Relaxed structures: amorphous Hf45Ti24La23Al8 oxide

A learned potential made each cell by melting and quenching, and DFT then relaxed it at 0 K.

A cell of the glass, with its volume free (Al2Hf16La8O65Ti9), relaxed in r2SCAN+rVV10:
100
Lattice="10.795 0 0 0 10.795 0 0 0 10.795" pbc="T T T"
O 0.953 10.623 0.127
O 2.852 1.692 0.17
Hf 9.878 9.529 0.542
O 0.9 8.228 0.631
O 3.205 9.37 0.647
La 5.544 9.383 0.6
Hf 2.039 3.479 0.72
O 8.537 2.338 0.762
La 10.518 6.186 0.768
Ti 7.134 1.231 1.086
Hf 7.421 4.225 1.115
O 7.879 10.002 1.051
O 6.033 2.689 1.213
Ti 2.411 0.23 1.489
O 4.454 7.13 1.486
O 1.943 6.237 1.809
O 0.404 3.94 2.009
Ti 2.374 7.996 1.987
O 8.777 5.373 2.061
O 9.785 0.179 2.32
Hf 10.041 2.275 2.282
O 9.52 8.236 2.259
O 3.092 3.565 2.504
O 1.627 9.737 2.522
O 4.019 0.359 2.627
O 1.557 1.514 2.601
O 6.296 5.243 2.651
O 6.181 8.832 2.836
O 7.014 0.655 2.997
O 8.139 3.123 3.111
Hf 8.142 9.669 3.131
Hf 5.347 6.888 3.322
O 3.778 8.602 3.662
Hf 3.401 2.056 3.772
O 1.255 7.67 3.77
Al 10.273 7.71 3.789
La 1.648 4.966 3.91
Hf 8.121 5.094 3.963
O 10.21 2.047 4.223
O 7.389 6.971 4.217
Hf 5.132 10.127 4.196
O 10.008 6.062 4.302
La 0.536 10.754 4.349
Ti 6.936 2.194 4.363
O 3.725 6.169 4.377
O 5.202 1.415 4.627
O 9.524 9.053 4.665
O 6.541 3.909 5.006
O 7.025 9.689 5.004
O 3.361 3.508 5.202
Hf 2.666 7.866 5.308
O 2.445 1.068 5.409
O 9.047 4.337 5.714
O 7.9 1.884 5.809
O 0.771 3.587 5.768
O 5.591 7.414 5.829
Ti 7.378 8.017 5.844
O 4.221 9.649 6.037
O 1.101 6.395 6.127
O 1.598 9.386 6.124
Al 10.12 5.795 6.191
Hf 9.97 2.431 6.262
O 10.287 0.49 6.443
La 4.781 5.087 6.393
O 9.031 7.215 6.615
Hf 2.286 2.796 6.798
Ti 7.409 3.593 6.958
O 7.181 5.338 7.149
O 3.259 7.138 7.081
Ti 2.892 10.56 7.09
La 10.064 9.281 7.472
O 7.009 8.549 7.599
O 5.836 3.109 7.68
O 3.377 1.383 7.839
O 2.86 4.412 7.778
Hf 4.984 8.098 7.834
O 10.512 5.247 7.919
O 8.888 3.061 8.037
O 0.576 2.394 8.088
Hf 1.699 6.092 8.186
O 5.115 6.146 8.445
O 1.383 10.504 8.425
O 0.753 7.877 8.606
O 3.695 9.519 8.573
La 7.741 6.574 9.021
Ti 10.278 3.864 9.216
Ti 0.377 0.966 9.488
O 9.679 10.766 9.535
La 4.794 2.403 9.655
O 2.88 7.055 9.718
O 5.741 7.914 9.833
Hf 2.021 8.96 9.754
O 1.032 4.812 9.993
O 9.248 7.991 10.23
O 9.022 4.688 10.273
O 6.14 0.667 10.45
Hf 4.544 6.103 10.448
O 3.664 4.313 10.624
O 6.395 5.223 10.565
O 0.21 2.449 10.654

A cell of the glass, with its volume free (Al4Hf16La8O66Ti8), relaxed in r2SCAN+rVV10:
102
Lattice="10.7999 0 0 0 10.7999 0 0 0 10.7999" pbc="T T T"
O 8.099 4.331 0.168
La 7.062 1.901 0.338
O 3.027 9.616 0.258
O 0.25 3.804 0.491
O 2.983 4.456 0.488
La 5.274 5.96 1.022
Al 10.331 7.629 0.968
O 0.627 0.827 1.085
O 6.938 7.625 1.058
O 0.68 9.004 1.106
O 7.114 10.185 1.076
Al 9.459 4.08 1.237
Al 9.738 0.912 1.447
O 5.631 3.669 1.357
O 1.002 6.5 1.624
Hf 2.396 8.014 1.792
La 4.737 10.489 1.895
O 9.284 2.496 2.109
La 1.928 2.76 2.063
O 9.392 7.656 2.43
Hf 7.833 8.845 2.448
O 4.356 7.689 2.477
O 3.873 1.702 2.583
O 2.696 9.86 2.702
O 9.183 10.543 2.683
O 6.476 1.381 2.807
O 9.646 4.895 2.777
Hf 5.227 3.034 3.173
O 3.485 4.255 3.279
O 5.97 6.015 3.639
O 1.984 7.617 3.751
O 6.445 8.714 3.885
O 0.951 0.503 3.985
Ti 9.669 3.493 4.044
O 7.564 3.487 4.125
La 10.694 6.578 4.107
O 0.778 3.297 4.158
Ti 5.023 7.502 4.222
Hf 2.03 9.499 4.501
Ti 10.058 10.595 4.467
Hf 7.477 1.394 4.589
O 10.71 8.962 4.59
O 9.524 1.756 4.698
O 4.103 9.32 4.945
O 8.465 6.859 5.018
O 5.294 3.93 5.142
Hf 7.247 5.306 5.143
Hf 3.272 4.475 5.215
O 8.256 10.436 5.208
O 5.433 1.257 5.254
Hf 1.187 1.81 5.618
O 9.609 4.525 5.585
O 3.689 6.478 5.579
O 2.975 2.63 5.803
O 2.427 0.092 6.145
O 1.479 5.263 6.078
O 6.042 6.857 6.172
Ti 4.428 10.74 6.157
O 10.745 0.236 6.357
O 1.709 8.327 6.397
La 7.688 8.533 6.413
O 7.493 2.01 6.549
Hf 5.7 2.812 6.889
Ti 2.34 6.786 6.964
O 6.858 4.671 7.072
O 5.675 9.877 7.078
O 0.463 2.541 7.336
O 4.244 4.427 7.49
Hf 10.796 4.577 7.459
O 9.996 9.07 7.619
Hf 1.183 9.918 7.646
Ti 5.221 5.988 7.684
O 4.586 1.345 7.788
La 8.975 0.899 7.929
O 9.247 5.776 8.028
O 3.725 7.128 8.208
O 0.948 6.394 8.291
O 3.31 9.919 8.414
O 7.826 7.759 8.645
O 9.434 3.324 8.699
Hf 9.911 7.55 8.904
Ti 5.11 10.637 8.937
O 6.492 2.962 8.959
O 1.404 4.085 9.045
Hf 7.809 4.572 8.984
O 0.497 0.375 9.119
O 7.084 10.646 9.134
O 5.938 5.717 9.348
O 1.279 8.732 9.364
Al 3.349 8.452 9.561
Hf 0.411 2.381 9.736
La 3.91 3.067 9.676
O 5.179 8.872 9.843
Hf 7.226 8.857 10.216
O 2.24 1.794 10.358
O 4.965 0.912 10.459
O 9.285 1.352 10.535
Hf 1.476 5.577 10.527
O 10.314 6.332 10.532
O 9.275 8.641 10.605
Ti 1.346 10.293 10.732
O 3.02 7.056 10.759

A cell of the glass, with its volume free (Al2Hf16La8O65Ti9), relaxed in r2SCAN+rVV10:
100
Lattice="10.7655 0 0 0 10.7655 0 0 0 10.7655" pbc="T T T"
La 7.103 2.413 0.031
O 0.01 3.947 0.156
Hf 6.656 9.395 0.671
Ti 10.401 2.268 0.849
O 4.644 9.554 0.805
Hf 3.801 3.013 0.953
O 8.011 0.11 1.075
Al 0.633 7.753 1.136
O 2.951 0.929 1.295
O 2.48 4.679 1.382
Hf 3.524 7.919 1.423
O 9.879 7.029 1.543
O 10.258 0.239 1.579
O 5.42 1.84 1.564
O 7.222 5.142 1.573
O 8.943 2.903 1.677
O 1.74 9.144 1.662
O 7.002 7.671 1.859
Ti 1.289 0.203 2.047
O 0.914 2.2 2.314
Hf 4.609 0.21 2.376
O 4.546 6.341 2.352
O 1.968 7.004 2.552
Al 8.668 7.498 2.653
O 6.474 10.193 2.739
Ti 8.379 0.067 2.984
O 3.821 3.361 2.994
Hf 8.072 4.074 3.1
Ti 6.215 6.219 3.073
O 4.01 8.983 3.167
O 8.971 9.141 3.292
Hf 2.839 5.173 3.421
O 7.283 2.199 3.497
O 6.206 4.534 3.827
O 1.441 10.601 3.8
O 8.26 6.236 3.871
O 9.744 1.011 4.123
O 4.52 0.866 4.234
Hf 0.416 2.644 4.224
Hf 2.199 8.603 4.168
O 1.206 4.501 4.291
O 9.379 3.482 4.53
Hf 5.067 2.811 4.63
O 6.012 7.041 4.806
O 7.707 0.113 4.94
O 2.986 6.776 4.938
O 0.508 8.057 5.096
Ti 8.198 1.876 5.167
O 3.978 4.418 5.244
La 5.674 9.505 5.219
O 3.204 9.588 5.618
La 9.964 9.81 5.687
O 1.315 1.956 5.824
O 6.752 2.862 5.84
Hf 4.515 6.189 6.185
Hf 7.689 6.567 6.232
O 8.076 8.518 6.331
Hf 2.734 0.587 6.458
O 4.315 1.915 6.479
La 1.06 6.148 6.635
O 8.984 5.177 6.756
O 8.993 2.22 6.924
O 6.249 5.215 6.948
O 5.093 7.923 7.112
O 0.965 10.417 7.254
O 6.558 10.421 7.275
Hf 7.676 3.729 7.48
O 3.43 5.616 7.711
O 2.245 7.908 7.832
O 10.419 7.527 7.948
O 4.037 10.442 8.116
O 2.369 1.603 8.247
La 4.028 3.477 8.228
O 7.692 6.977 8.342
Ti 5.637 0.694 8.442
La 0.172 2.295 8.362
O 6.318 2.45 8.431
Hf 7.605 9.018 8.396
O 0.653 4.735 8.571
O 9.453 10.083 8.6
Hf 0.782 9.004 8.677
Hf 3.963 8.398 8.757
O 7.969 4.334 9.408
La 9.602 6.105 9.59
O 5.964 8.461 9.601
O 6.726 0.092 9.769
Ti 2.76 0.633 9.847
O 2.502 9.547 9.826
O 4.39 1.512 9.937
O 2.564 3.362 10.052
O 9.36 1.575 10.156
O 1.009 1.058 10.4
La 6.192 6.051 10.35
O 3.993 7.089 10.402
O 8.315 8.754 10.411
Ti 1.557 4.826 10.528
Ti 9.455 10.322 10.539
O 5.122 4.051 10.595
O 1.174 6.67 10.581
O 0.01 9.015 10.614

A cell of the glass, with its volume free (Al3Hf16La9O66Ti8), relaxed in r2SCAN+rVV10:
102
Lattice="10.9821 0 0 0 10.9821 0 0 0 10.9821" pbc="T T T"
O 2.409 6.034 0.11
La 4.379 4.596 0.332
O 9.787 1.039 0.467
Ti 0.934 4.563 0.62
Hf 1.852 7.927 0.64
O 1.15 9.928 0.576
Ti 5.074 0.857 0.651
O 2.333 3.33 0.776
O 10.687 7.511 0.843
La 9.522 9.785 0.756
O 8.065 4.729 0.89
O 3.321 0.792 1.006
O 10.665 3.309 0.957
Hf 5.647 8.272 1.241
O 3.568 8.775 1.274
O 5.322 6.341 1.498
O 7.779 8.252 1.554
O 5.743 10.388 1.641
O 5.385 2.163 1.968
O 1.161 1.178 2.209
O 0.784 5.467 2.216
O 8.18 2.483 2.366
Hf 2.116 10.351 2.354
Hf 10.205 1.869 2.646
Ti 10.725 6.999 2.647
Hf 3.343 2.377 2.687
O 3.561 4.36 2.72
Ti 8.53 4.444 2.715
O 1.48 8.187 2.72
O 9.527 10.97 2.821
O 9.014 6.299 2.925
O 6.002 8.324 3.347
O 9.881 8.577 3.317
O 3.758 10.875 3.403
Ti 8.021 8.036 3.524
Al 5.407 10.098 3.502
O 10.045 3.76 3.553
O 6.999 4.422 3.747
Hf 6.558 2.365 3.772
La 4.968 5.894 3.855
O 6.557 0.38 3.97
O 2.134 2.32 4.249
O 1.124 10.222 4.158
O 4.686 2.427 4.352
La 1.524 4.497 4.5
O 0.385 6.653 4.63
O 8.028 9.51 4.615
O 3.445 7.584 4.74
Hf 9.991 10.269 4.685
O 10.4 1.312 4.773
Hf 1.606 8.376 4.849
O 5.19 9.81 5.306
O 3.564 4.902 5.446
O 8.229 7.054 5.354
La 3.467 0.811 5.608
O 7.413 2.041 5.671
Hf 6.953 10.895 5.924
O 10.834 8.765 6.012
Al 0.041 1.918 6.283
O 5.624 6.529 6.288
Hf 10.074 6.782 6.255
O 2.622 9.396 6.337
Hf 4.399 8.304 6.486
O 0.961 3.442 6.606
O 8.925 10.683 6.624
O 9.191 4.959 6.752
O 1.374 0.988 7.007
O 5.484 0.579 7.141
Ti 7.254 7.117 7.092
O 3.703 2.849 7.235
Hf 4.364 4.937 7.204
Hf 7.923 3.208 7.284
O 6.655 8.887 7.262
O 9.796 2.392 7.441
O 0.581 5.991 7.479
O 3.326 6.794 7.53
O 5.999 3.817 7.629
Al 2.14 2.397 7.928
O 9.157 7.707 7.88
Ti 9.279 9.626 8.14
Hf 10.645 4.214 8.186
O 4.351 9.231 8.328
La 2.062 10.049 8.467
O 7.311 1.887 8.638
Hf 5.178 1.966 8.558
O 7.056 6.278 8.613
O 3.069 1.219 9.033
Hf 2.019 6.2 8.972
O 10.698 10.119 9.05
O 1.047 3.057 9.147
O 3.477 4.756 9.053
Ti 6.012 9.554 9.082
O 8.846 4.134 9.195
O 8.042 9.799 9.445
O 1.792 8.052 9.604
O 5.541 0.149 9.918
O 0.171 5.369 9.956
La 8.654 6.285 10.309
O 6.001 8.245 10.272
O 5.451 2.583 10.503
La 1.125 1.416 10.817
La 8.128 2.553 10.782

A cell of the glass, with its volume free (Al3Hf16La7O65Ti9), relaxed in r2SCAN+rVV10:
100
Lattice="10.8883 0 0 0 10.8883 0 0 0 10.8883" pbc="T T T"
Hf 5.67 3.705 0.009
O 4.443 1.936 0.249
Hf 0.193 7.117 0.153
Hf 3.25 8.921 0.201
O 5.4 9.641 0.22
O 6.802 5.391 0.295
O 7.658 0.233 0.64
Ti 5.876 0.586 0.683
Hf 0.021 3.722 0.74
Hf 0.673 10.791 0.695
O 4.255 5.056 0.787
O 2.16 7.23 0.943
O 2.602 10.753 0.914
O 10.571 1.664 1.189
Ti 2.584 5.337 1.295
La 5.799 7.194 1.27
O 6.533 2.553 1.377
O 1.863 3.597 1.579
O 0.049 9.283 1.811
O 0.139 6.145 2.088
O 3.913 8.617 2.181
La 3.273 1.836 2.348
O 5.227 0.248 2.378
La 8.647 9.879 2.376
O 10.119 3.698 2.694
O 7.528 8.007 2.652
O 1.166 0.82 3.017
O 2.845 5.734 3.063
Ti 10.42 1.933 3.158
O 8.744 1.329 3.339
O 5.719 5.948 3.342
Al 4.616 9.785 3.326
La 7.03 3.458 3.435
O 8.331 5.5 3.39
La 1.651 8.001 3.362
O 4.469 3.5 3.577
Ti 10.135 5.547 3.588
Ti 4.167 5.779 4.404
Hf 7.206 6.977 4.401
O 10.08 7.281 4.398
O 5.704 8.906 4.377
O 3.259 10.288 4.363
O 3.362 7.389 4.804
O 5.391 1.362 4.945
O 0.523 4.879 4.852
O 8.843 10.203 4.906
O 10.773 1.549 4.999
O 0.668 9.487 5.044
Hf 1.621 0.383 5.072
O 2.459 2.391 5.186
Ti 4.382 2.879 5.312
O 8.525 3.129 5.282
Hf 8.875 1.195 5.673
O 5.915 3.847 5.699
O 3.491 4.694 5.824
O 5.527 6.651 5.772
Hf 9.783 8.714 5.771
Ti 1.647 4.114 6
O 7.862 5.67 5.964
Hf 4.62 8.497 6.046
O 7.859 8.083 6.113
Al 5.653 0.937 6.638
Hf 7.528 3.92 6.862
O 7.25 1.598 7.027
O 5.25 10.202 7.048
O 1.604 0.146 7.167
Al 7.006 6.817 7.176
O 4.362 1.96 7.274
O 0.656 3.206 7.255
O 2.894 8.131 7.26
O 9.731 1.043 7.452
O 1.786 5.345 7.531
O 10.445 8.961 7.687
O 5.622 7.858 7.802
O 9.199 4.484 8.076
O 6.449 5.306 8.11
Hf 1.7 9.303 8.22
La 4.046 5.897 8.256
Hf 0.596 1.535 8.401
Hf 0.234 4.838 8.703
O 8.08 7.05 8.669
Hf 5.507 9.488 9.032
O 7.692 9.648 8.957
Ti 4.067 1.881 9.136
O 10.748 6.825 9.077
Ti 9.13 8.484 9.06
O 3.449 9.917 9.206
La 8.261 1.12 9.345
O 4.394 3.695 9.268
O 5.759 0.713 9.431
O 2.336 1.689 9.394
O 7.274 3.32 9.598
Hf 8.066 5.231 9.638
O 10.733 0.17 9.75
O 10.772 2.99 9.738
O 4.442 7.562 10.092
O 1.284 8.884 10.226
O 1.29 5.179 10.567
O 9.366 8.278 10.833
O 9.679 5.195 10.85

A cell of the glass, with its volume free (Al3Hf16La9O66Ti8), relaxed in r2SCAN+rVV10:
102
Lattice="10.956 0 0 0 10.956 0 0 0 10.956" pbc="T T T"
Ti 3.624 1.058 0.095
Hf 8.163 1.967 0.063
Ti 0.376 2.225 0.092
Hf 6.633 9.762 0.097
O 5.034 0.014 0.24
O 1.591 0.747 0.182
O 4.2 2.741 0.406
O 5.557 4.993 0.507
Ti 8.798 4.991 0.462
O 1.405 4.085 0.721
O 3.354 6.827 0.855
O 8.864 9.802 0.862
Hf 3.489 4.743 1.149
Al 3.103 8.578 1.267
O 8.007 3.537 1.454
La 10.422 8.091 1.548
O 7.276 1.003 1.571
O 8.431 6.209 1.832
O 1.549 9.279 1.793
Ti 1.458 0.207 1.992
O 0.39 2.001 1.998
La 5.942 6.95 1.966
O 3.179 0.566 2.063
O 6.821 9.364 2.203
La 5.9 2.926 2.505
O 4.213 8.638 2.593
O 2.085 5.501 2.742
Hf 8.36 10.657 2.7
O 3.21 3.125 2.782
Hf 1.109 3.749 2.806
O 4.687 5.188 2.854
O 10.393 10.367 3.031
O 10.254 4.275 3.572
O 9.86 7.47 3.683
Ti 8.652 6.118 3.822
O 8.316 1.498 3.909
O 1.574 0.669 4
O 5.09 1.277 3.982
O 7.427 4.303 4.026
Ti 8.821 3.221 4.184
O 7.173 7.104 4.172
La 5.443 9.667 4.175
Hf 3.214 1.765 4.334
Hf 3.308 5.288 4.38
Al 0.365 10.517 4.523
O 1.918 3.614 4.742
O 7.924 10.123 4.704
O 4.214 7.04 5.053
O 0.895 9.001 5.185
O 4.733 4.124 5.392
O 1.801 6.315 5.436
O 3.536 9.974 5.466
O 9.147 5.796 5.585
O 10.303 0.122 5.828
Hf 2.629 8.178 5.772
O 9.084 2.815 5.931
La 9.569 8.315 5.866
Hf 8.282 0.73 6.032
La 0.351 4.733 6.186
La 6.229 6.225 6.173
O 3.674 1.839 6.367
O 6.019 8.733 6.513
O 6.452 1.374 6.626
Ti 5.383 2.943 6.66
O 0.971 2.135 6.892
Al 10.886 0.861 7.341
O 6.618 4.192 7.362
O 8.381 9.975 7.459
O 8.075 7.163 7.591
La 4.426 10.636 7.578
O 2.926 8.527 7.728
O 10.805 7.841 7.794
O 2.005 4.553 7.851
O 9.305 1.275 8.008
Hf 2.55 2.615 8.022
Ti 7.077 8.764 8.001
La 8.703 3.614 8.201
O 4.535 3.234 8.275
O 10.429 5.22 8.451
O 0.366 10.562 8.476
O 5.292 6.326 8.59
Hf 1.323 8.824 9.043
O 5.797 9.572 9.01
O 3.266 1.011 9.136
Hf 9.493 7.031 9.165
O 1.181 2.84 9.524
Hf 5.58 4.507 9.51
O 1.774 6.885 9.516
Hf 9.375 10.36 9.55
Hf 1.161 5 9.688
O 8.122 8.588 9.72
O 7.017 3.017 9.782
Hf 3.902 7.184 9.828
O 7.977 5.544 9.899
O 7.609 0.282 9.951
O 3.455 5.038 10.027
O 10.597 8.679 10.176
O 2.898 9.011 10.432
O 9.753 3.428 10.623
O 9.983 0.969 10.735
O 10.365 6.074 10.911
O 5.5 8.027 10.938
